Relaxed structures from a DFT study of a free-standing 1.24 nm thick (110) film of CoSi (P213); 24 atomic layers, both faces Si-terminated and cut 0.58 Å above the next Co/Si layer

They can include metastable forms, forms that only their symmetry keeps from distorting, and reference structures, such as a clean host or a free molecule. Many lattices were held, and may come from another functional.

A film (16 Co and 16 Si atoms), relaxed in PBEsol:
32
Lattice="4.3833 0 0 0 6.1989 0 0 0 27" pbc="T T F"
Si 1.555 4.527 7.549
Si 0.633 2.099 8.089
Co 3.765 3.99 8.136
Co 2.783 1.635 8.762
Co 0.65 6.179 8.933
Si 2.89 5.677 9.471
Co 1.564 3.772 9.699
Si 3.7 3.111 10.213
Si 1.5 1.531 10.583
Co 3.749 0.895 11.174
Si 0.68 5.242 11.159
Co 2.819 4.652 11.828
Co 0.641 3.099 12.089
Co 1.558 0.654 12.716
Si 2.88 2.525 12.72
Si 3.698 6.196 13.296
Si 1.506 4.652 13.704
Si 0.688 2.124 14.28
Co 3.75 3.995 14.284
Co 2.832 1.55 14.911
Co 0.627 6.196 15.172
Co 1.557 3.754 15.826
Si 2.871 5.606 15.841
Si 3.692 3.118 16.417
Si 1.509 1.539 16.787
Co 3.755 0.878 17.301
Si 0.699 5.171 17.529
Co 2.842 4.669 18.067
Co 0.592 3.015 18.238
Co 1.574 0.659 18.864
Si 2.825 2.55 18.911
Si 3.747 0.122 19.451

A film (16 Co and 16 Si atoms), relaxed in r2SCAN:
32
Lattice="4.3833 0 0 0 6.1989 0 0 0 27" pbc="T T F"
Si 1.557 4.524 7.546
Si 0.634 2.1 8.093
Co 3.768 3.988 8.137
Co 2.783 1.633 8.768
Co 0.649 6.177 8.932
Si 2.889 5.673 9.473
Co 1.563 3.772 9.696
Si 3.702 3.108 10.219
Si 1.501 1.531 10.584
Co 3.751 0.895 11.174
Si 0.677 5.243 11.16
Co 2.817 4.651 11.827
Co 0.64 3.1 12.09
Co 1.558 0.655 12.716
Si 2.878 2.524 12.721
Si 3.699 6.196 13.298
Si 1.508 4.652 13.702
Si 0.687 2.126 14.279
Co 3.75 3.995 14.284
Co 2.832 1.549 14.91
Co 0.625 6.197 15.173
Co 1.56 3.754 15.826
Si 2.869 5.605 15.84
Si 3.693 3.119 16.416
Si 1.511 1.541 16.781
Co 3.754 0.878 17.304
Si 0.697 5.175 17.527
Co 2.84 4.671 18.068
Co 0.591 3.016 18.232
Co 1.576 0.661 18.863
Si 2.825 2.549 18.907
Si 3.748 0.125 19.454

A film (16 Co and 16 Si atoms, net moment 4.7 μB), relaxed in r2SCAN:
32
Lattice="4.3833 0 0 0 6.1989 0 0 0 27" pbc="T T F"
Si 1.542 4.51 7.527
Si 0.64 2.099 8.089
Co 3.755 3.957 8.144
Co 2.805 1.621 8.755
Co 0.661 6.183 8.938
Si 2.892 5.647 9.475
Co 1.566 3.761 9.698
Si 3.706 3.118 10.242
Si 1.49 1.546 10.589
Co 3.739 0.897 11.143
Si 0.68 5.243 11.166
Co 2.82 4.653 11.831
Co 0.645 3.106 12.103
Co 1.551 0.652 12.709
Si 2.878 2.522 12.721
Si 3.696 6.196 13.293
Si 1.504 4.652 13.707
Si 0.687 2.127 14.279
Co 3.742 3.997 14.291
Co 2.837 1.543 14.897
Co 0.628 6.196 15.169
Si 2.872 5.605 15.834
Co 1.548 3.752 15.857
Si 3.682 3.103 16.411
Si 1.514 1.532 16.758
Co 3.758 0.888 17.302
Si 0.7 5.201 17.525
Co 2.852 4.665 18.062
Co 0.613 3.028 18.245
Co 1.564 0.692 18.856
Si 2.831 2.55 18.911
Si 3.734 0.139 19.473
